Relaxed structures from a DFT study of these cases:
- an O vacancy with 2 Y in place of 2 Hf beside it near the interface of amorphous HfO2 on amorphous InGaZnO4
- an O vacancy near the interface of amorphous HfO2 on amorphous InGaZnO4

They can include metastable forms and reference structures, such as a clean host or a free molecule. Learned potentials proposed many of the starting structures, and made any amorphous part.

A periodic cell (Ga20Hf38In20O159Y2Zn20, charge -1, net moment 1 μB), relaxed in HSE06:
259
Lattice="11 0 0 0 11 0 0 0 26.3517" pbc="T T T"
O 7.878 1.083 0.054
O 6.056 8.428 0.108
In 1.723 9.33 0.238
O 4.368 5.746 0.445
O 5.188 0.1 0.468
Ga 0.877 4.355 0.719
O 3.432 8.293 0.674
In 9.537 2.172 0.884
O 10.403 5.631 0.906
Zn 5.246 2.042 1.002
O 0.192 7.998 1.121
O 7.653 9.802 1.518
Zn 6.976 7.496 1.585
O 7.188 5.424 1.7
In 4.846 9.576 1.808
O 0.747 10.312 1.841
In 1.885 1.052 1.907
In 9.701 9.577 1.855
O 0.787 2.865 1.992
O 1.85 5.388 1.978
Zn 7.281 0.614 2.062
O 3.654 2.152 2.189
Ga 9.001 5.523 2.23
In 3.636 6.616 2.224
O 8.783 7.462 2.301
O 6.625 2.43 2.368
Ga 0.638 6.774 2.447
O 9.273 0.879 2.631
O 9.243 3.675 2.625
O 5.36 7.763 2.776
O 3.206 10.447 2.808
Zn 2.945 3.778 2.887
Zn 6.199 4.22 2.932
O 1.968 7.836 3.104
O 5.852 10.857 3.375
O 4.494 4.883 3.452
Ga 1.625 9.627 3.549
O 10.46 5.936 3.631
Zn 4.234 0.934 3.697
Zn 8.164 2.469 3.848
In 0.107 3.862 3.787
O 10.3 9.309 3.904
O 1.227 0.617 4.08
O 7.659 6.012 4.534
In 9.113 7.617 4.502
In 10.198 0.383 4.574
O 1.992 4.02 4.573
In 5.796 7.214 4.748
Ga 6.845 10.398 4.822
O 3.682 6.843 4.895
O 6.769 3.306 5.007
O 7.293 8.672 4.957
O 8.174 0.695 5.2
O 10.203 2.636 5.166
O 3.742 1.7 5.384
O 2.059 9.436 5.398
In 3.628 4.852 5.533
Ga 7.249 4.835 5.89
In 2.025 0.604 6.071
Zn 5.429 2.169 6.054
Ga 2.998 8.021 6.08
O 5.971 0.1 6.29
O 5.624 5.633 6.283
O 9.919 7.497 6.434
O 10.958 10.731 6.458
O 4.752 8.477 6.658
Zn 0.394 8.78 6.739
Ga 10.643 3.026 6.921
Ga 7.747 0.989 7.063
O 1.824 7.395 7.318
O 0.081 4.745 7.36
O 8.327 4.892 7.382
Ga 4.882 10.144 7.429
O 3.298 4.493 7.54
Ga 9.776 6.07 7.537
O 1.015 1.9 7.556
O 9.202 2.161 7.745
O 6.488 2.256 7.668
Zn 5.5 6.97 7.716
O 3.136 10.674 7.669
O 8.449 10.582 8.008
Zn 1.743 5.59 8.078
In 10.392 0.34 8.395
O 7.129 7.312 8.648
O 0.623 9.501 8.773
In 7.787 3.459 8.922
O 5.754 10.405 8.988
Zn 2.078 2.198 9.107
O 4.469 6.423 9.237
In 7.546 9.203 9.23
Ga 2.391 9.966 9.247
Ga 4.187 4.516 9.254
O 10.264 6.62 9.272
Zn 5.503 1.356 9.44
O 3.959 2.657 9.504
O 6.083 4.483 9.973
Ga 10.895 8.284 9.985
O 3.645 8.887 10.033
O 2.357 5.373 10.066
O 2.196 0.452 10.234
O 10.116 0.9 10.327
O 7.149 1.966 10.267
In 6.308 6.593 10.521
Ga 3.142 7.103 10.542
O 9.305 9.06 10.48
O 8.944 3.934 10.626
Ga 9.582 5.649 10.73
O 1.393 2.693 10.886
O 1.378 7.886 11.004
O 6.495 8.789 11.079
Ga 4.906 9.811 11.148
O 5.029 0.635 11.288
In 8.371 0.751 11.33
O 8.172 6.519 11.442
Zn 0.663 0.744 11.503
In 3.409 1.854 11.558
Ga 1.653 4.348 11.589
Zn 6.751 3.414 11.704
O 10.964 5.202 11.845
O 4.554 6.718 11.839
O 3.48 3.947 12.034
In 8.541 8.418 12.378
O 0.532 10.097 12.568
In 9.717 3.337 12.687
O 7.87 2.17 12.884
Ga 4.429 5.218 12.876
Ga 1.083 8.396 12.887
O 4.282 9.413 12.851
O 8.172 10.523 12.927
O 10.734 1.598 13.196
O 6.059 4.411 13.21
O 10.361 7.702 13.26
O 2.717 1.084 13.352
O 2.126 6.864 13.416
O 1.237 3.871 13.522
Zn 5.588 8.309 13.594
Zn 10.26 10.679 13.843
O 7.33 7.802 13.893
Y 0.284 5.821 14.053
Zn 3.249 10.358 14.149
Hf 1.423 2.129 14.451
Hf 7.415 0.9 14.582
O 4.214 5.544 14.714
O 1.869 8.894 14.818
O 5.69 2.294 15.108
Hf 5.693 4.315 15.33
Zn 8.309 7.054 15.304
Hf 3.008 7.19 15.287
O 8.979 10.798 15.332
O 4.763 8.224 15.403
O 0.66 0.288 15.512
O 8.434 2.232 15.632
O 6.079 10.834 15.719
O 9.977 6.133 15.83
O 2.86 2.645 15.863
O 7.214 5.43 15.935
O 1.638 5.764 15.884
O 0.158 2.74 16.002
O 3.363 10.782 16.071
Y 9.126 4.172 16.337
Hf 9.996 1.1 16.509
Hf 4.521 1.337 16.51
Hf 1.364 9.762 16.708
O 7.651 8.217 16.794
Hf 5.864 9.096 16.829
O 2.458 7.902 17.195
O 10.826 8.285 17.159
O 5.335 4.219 17.326
Hf 1.746 3.361 17.493
Hf 0.612 6.441 17.472
O 10.923 4.422 17.664
O 5.194 7.435 17.949
O 10.462 10.625 17.86
O 5.824 1.458 18.057
O 9.385 2.058 18.233
O 8.258 4.574 18.2
Hf 6.719 5.998 18.178
Hf 9.089 8.802 18.193
O 3.445 2.275 18.271
O 2.27 10.302 18.374
O 2.117 5.185 18.583
O 5.109 9.926 18.57
O 7.962 10.433 18.588
O 1.029 2.057 18.769
Hf 3.552 8.521 19.036
O 8.115 7.197 19.131
Hf 5.178 3.196 19.152
Hf 9.867 3.859 19.348
O 10.593 6.118 19.365
Hf 9.654 0.532 19.609
Hf 2.545 0.866 19.691
O 5.825 5.218 19.739
O 1.658 7.794 19.704
Hf 6.303 0.276 19.775
O 9.979 8.848 20.029
O 6.815 2.478 20.171
O 4.534 1.284 20.388
Hf 1.397 5.791 20.401
O 0.465 0.178 20.614
O 2.979 9.926 20.638
O 9.685 2.262 20.746
O 8.707 4.816 20.675
O 4.257 7.589 20.675
O 4.133 3.828 20.816
O 0.465 4.06 20.791
O 8.127 0.197 20.928
Hf 9.26 6.768 20.917
Hf 0.799 9.139 21.059
O 2.259 1.973 21.43
O 5.983 9.957 21.462
Hf 4.662 5.713 21.621
Hf 7.49 3.562 21.707
O 0.174 7.048 21.776
O 7.86 7.862 21.848
Hf 0.373 2.255 21.874
O 2.552 5.954 22.02
Hf 4.109 2.338 22.334
O 6.515 5.234 22.305
Hf 4.178 9.235 22.268
Hf 7.9 9.807 22.391
O 2.077 8.708 22.625
O 10.059 9.558 22.593
O 4.031 0.229 22.857
O 6.146 2.436 22.883
O 8.973 5.772 22.942
O 5.083 7.412 23.111
O 8.68 2.96 23.229
O 4.149 4.297 23.231
O 0.592 0.834 23.462
O 0.38 3.4 23.535
Hf 1.523 6.984 23.471
Hf 7.245 6.763 23.578
O 8.512 0.159 24.01
O 7.273 8.798 24.12
O 3.247 2.119 24.305
Hf 9.687 4.445 24.334
Hf 10.387 10.439 24.38
O 3.957 9.282 24.52
O 6.117 0.334 24.577
Hf 7.304 2.02 24.566
O 0.096 6.038 24.629
O 2.95 6.358 24.715
Hf 4.119 0.253 24.878
O 5.883 5.863 24.897
O 0.609 8.651 24.898
Hf 1.193 2.081 25.006
Hf 4.003 4.381 25.194
O 8.457 6.387 25.333
Hf 4.571 7.439 25.331
O 8.24 3.622 25.591
O 5.561 3.093 25.739
Hf 7.27 10.053 25.79
O 10.788 0.834 25.926
O 10.734 3.368 25.939
Hf 10.141 7.295 25.875
O 9.304 9.283 25.9
O 2.256 3.707 26.003
O 2.37 0.388 26.118
Zn 6.875 4.857 26.237

A periodic cell (Ga20Hf38In20O159Y2Zn20, charge -2), relaxed in HSE06:
259
Lattice="11 0 0 0 11 0 0 0 26.3517" pbc="T T T"
O 7.874 1.083 0.051
O 6.053 8.424 0.104
In 1.723 9.327 0.232
O 4.362 5.747 0.445
O 5.189 0.097 0.463
Ga 0.874 4.354 0.718
O 3.43 8.29 0.673
In 9.53 2.173 0.884
O 10.399 5.629 0.906
Zn 5.25 2.039 1
O 0.193 7.996 1.115
O 7.648 9.8 1.516
Zn 6.979 7.493 1.581
O 7.186 5.42 1.704
In 4.849 9.572 1.803
O 0.747 10.31 1.832
In 1.882 1.049 1.904
In 9.699 9.578 1.852
O 0.791 2.866 1.992
O 1.849 5.387 1.972
Zn 7.283 0.611 2.066
O 3.656 2.146 2.183
Ga 8.997 5.523 2.236
In 3.639 6.611 2.234
O 8.787 7.463 2.293
O 6.635 2.426 2.354
Ga 0.637 6.771 2.439
O 9.28 0.869 2.623
O 9.245 3.671 2.626
O 5.367 7.763 2.771
O 3.206 10.443 2.796
Zn 2.946 3.77 2.883
Zn 6.208 4.21 2.952
O 1.965 7.834 3.096
O 4.492 4.874 3.442
O 5.852 10.853 3.372
Ga 1.624 9.624 3.542
O 10.462 5.935 3.627
Zn 4.232 0.925 3.694
In 0.111 3.862 3.789
Zn 8.173 2.463 3.856
O 10.308 9.306 3.897
O 1.232 0.613 4.072
O 7.67 6.015 4.516
In 9.125 7.616 4.506
In 10.204 0.38 4.575
O 1.997 4.026 4.566
In 5.808 7.229 4.748
Ga 6.846 10.404 4.824
O 3.692 6.848 4.867
O 7.309 8.681 4.942
O 6.758 3.322 4.975
O 8.175 0.703 5.19
O 10.208 2.628 5.16
O 3.744 1.695 5.375
O 2.078 9.436 5.381
In 3.635 4.861 5.528
Ga 7.256 4.839 5.875
In 2.036 0.587 6.072
Zn 5.425 2.168 6.058
Ga 3.012 8.02 6.064
O 5.967 0.1 6.286
O 5.638 5.651 6.266
O 9.929 7.481 6.433
O 10.971 10.714 6.446
O 4.768 8.473 6.639
Zn 0.405 8.758 6.747
Ga 10.659 3.013 6.921
Ga 7.761 0.989 7.067
O 0.092 4.735 7.343
O 1.837 7.372 7.284
O 8.337 4.881 7.354
Ga 4.886 10.135 7.435
O 1.035 1.889 7.539
O 3.324 4.5 7.526
O 6.513 2.272 7.635
Ga 9.78 6.058 7.552
O 9.224 2.143 7.739
Zn 5.516 6.972 7.719
O 3.133 10.642 7.669
O 8.463 10.558 7.971
Zn 1.753 5.575 8.072
In 10.403 0.307 8.389
O 7.146 7.327 8.64
O 0.625 9.459 8.751
In 7.8 3.463 8.91
O 5.776 10.408 8.976
Zn 2.097 2.157 9.101
O 4.498 6.43 9.241
In 7.565 9.217 9.247
Ga 4.181 4.512 9.277
O 10.252 6.578 9.282
Ga 2.384 9.938 9.265
Zn 5.525 1.35 9.457
O 3.977 2.636 9.466
O 6.072 4.479 9.966
O 2.39 5.37 10.027
Ga 10.893 8.231 9.97
O 3.677 8.881 10.018
O 2.198 0.433 10.231
O 7.192 1.931 10.228
O 10.169 0.873 10.309
In 6.338 6.589 10.514
Ga 3.164 7.101 10.537
O 9.329 9.052 10.471
O 8.837 3.946 10.646
Ga 9.601 5.583 10.803
O 1.438 2.68 10.881
O 1.411 7.93 10.977
O 6.503 8.793 11.086
Ga 4.912 9.811 11.155
O 5.027 0.63 11.283
In 8.464 0.841 11.37
O 8.193 6.535 11.449
Zn 0.671 0.798 11.534
In 3.428 1.866 11.551
Ga 1.639 4.347 11.581
Zn 6.843 3.482 11.661
O 0.096 5.366 11.791
O 3.522 3.968 11.947
O 4.58 6.728 11.854
In 8.547 8.428 12.376
O 0.6 10.133 12.603
O 7.719 2.102 12.913
Ga 4.446 5.202 12.862
Ga 1.087 8.403 12.866
O 4.279 9.418 12.854
O 8.252 10.53 12.927
O 6.086 4.42 13.216
O 10.676 1.619 13.254
In 9.427 3.389 13.271
O 10.364 7.746 13.286
O 2.72 1.107 13.352
O 2.129 6.889 13.413
O 1.349 3.902 13.509
Zn 5.561 8.254 13.562
Zn 10.265 10.673 13.846
O 7.328 7.834 13.903
Y 0.255 5.804 14.009
Zn 3.214 10.363 14.132
Hf 1.401 2.165 14.411
Hf 7.403 0.853 14.596
O 4.202 5.515 14.703
O 1.874 8.894 14.841
O 5.683 2.293 15.139
Hf 5.7 4.314 15.319
Zn 8.308 7.059 15.299
Hf 2.991 7.171 15.276
O 4.761 8.182 15.391
O 8.972 10.78 15.369
O 0.663 0.285 15.54
O 8.45 2.233 15.594
O 6.058 10.819 15.725
O 2.846 2.621 15.874
O 1.623 5.75 15.872
O 9.986 6.163 15.872
O 0.164 2.747 16.003
O 7.202 5.451 15.957
O 3.37 10.759 16.072
Y 9.126 4.19 16.344
Hf 10.004 1.097 16.508
Hf 4.496 1.335 16.512
Hf 1.372 9.758 16.703
O 7.632 8.221 16.803
Hf 5.836 9.079 16.813
O 2.449 7.887 17.203
O 10.821 8.305 17.173
O 5.337 4.233 17.332
Hf 0.583 6.442 17.437
Hf 1.735 3.356 17.485
O 10.911 4.418 17.673
O 10.446 10.635 17.881
O 5.173 7.433 17.959
O 5.81 1.46 18.061
O 9.374 2.068 18.228
O 8.242 4.579 18.217
Hf 6.707 6.001 18.17
Hf 9.079 8.814 18.189
O 3.436 2.28 18.28
O 2.275 10.302 18.379
O 2.107 5.181 18.577
O 5.104 9.922 18.572
O 7.955 10.444 18.602
O 1.02 2.052 18.771
Hf 3.541 8.52 19.032
Hf 5.172 3.203 19.145
O 8.108 7.204 19.13
Hf 9.853 3.866 19.349
O 10.586 6.125 19.361
Hf 9.637 0.544 19.607
Hf 2.535 0.868 19.691
O 5.812 5.227 19.744
O 1.655 7.803 19.723
Hf 6.29 0.275 19.769
O 9.968 8.843 20.034
O 6.807 2.485 20.17
O 4.526 1.284 20.394
Hf 1.387 5.794 20.381
O 0.448 0.186 20.622
O 2.966 9.932 20.648
O 9.669 2.273 20.75
O 8.702 4.826 20.685
O 4.251 7.596 20.682
O 4.128 3.828 20.816
O 0.457 4.063 20.792
O 8.114 0.205 20.938
Hf 9.253 6.781 20.907
Hf 0.79 9.143 21.062
O 2.251 1.976 21.434
O 5.974 9.955 21.465
Hf 4.656 5.714 21.613
Hf 7.486 3.565 21.703
O 0.163 7.051 21.779
Hf 0.364 2.259 21.868
O 7.85 7.863 21.851
O 2.543 5.951 22.009
Hf 4.104 2.339 22.329
O 6.507 5.234 22.307
Hf 4.17 9.233 22.265
Hf 7.89 9.809 22.39
O 2.068 8.706 22.631
O 10.049 9.558 22.597
O 4.024 0.23 22.858
O 6.141 2.438 22.883
O 8.963 5.773 22.953
O 5.077 7.412 23.115
O 8.674 2.96 23.23
O 4.142 4.298 23.229
O 0.584 0.836 23.462
O 0.372 3.4 23.536
Hf 1.516 6.977 23.458
Hf 7.238 6.763 23.578
O 8.506 0.161 24.011
O 7.268 8.799 24.122
O 3.242 2.12 24.305
Hf 9.681 4.446 24.333
Hf 10.382 10.439 24.38
O 3.95 9.283 24.523
O 6.112 0.335 24.572
Hf 7.299 2.021 24.562
O 0.09 6.037 24.63
O 2.944 6.356 24.71
Hf 4.114 0.255 24.875
O 5.876 5.859 24.898
O 0.6 8.653 24.897
Hf 1.187 2.082 25.004
Hf 3.999 4.38 25.191
O 8.446 6.393 25.342
Hf 4.563 7.436 25.331
O 8.233 3.623 25.59
O 5.556 3.091 25.737
Hf 7.264 10.054 25.788
O 10.783 0.836 25.926
O 10.729 3.367 25.941
Hf 10.135 7.295 25.874
O 9.299 9.285 25.901
O 2.25 3.709 25.998
O 2.366 0.389 26.114
Zn 6.87 4.859 26.241
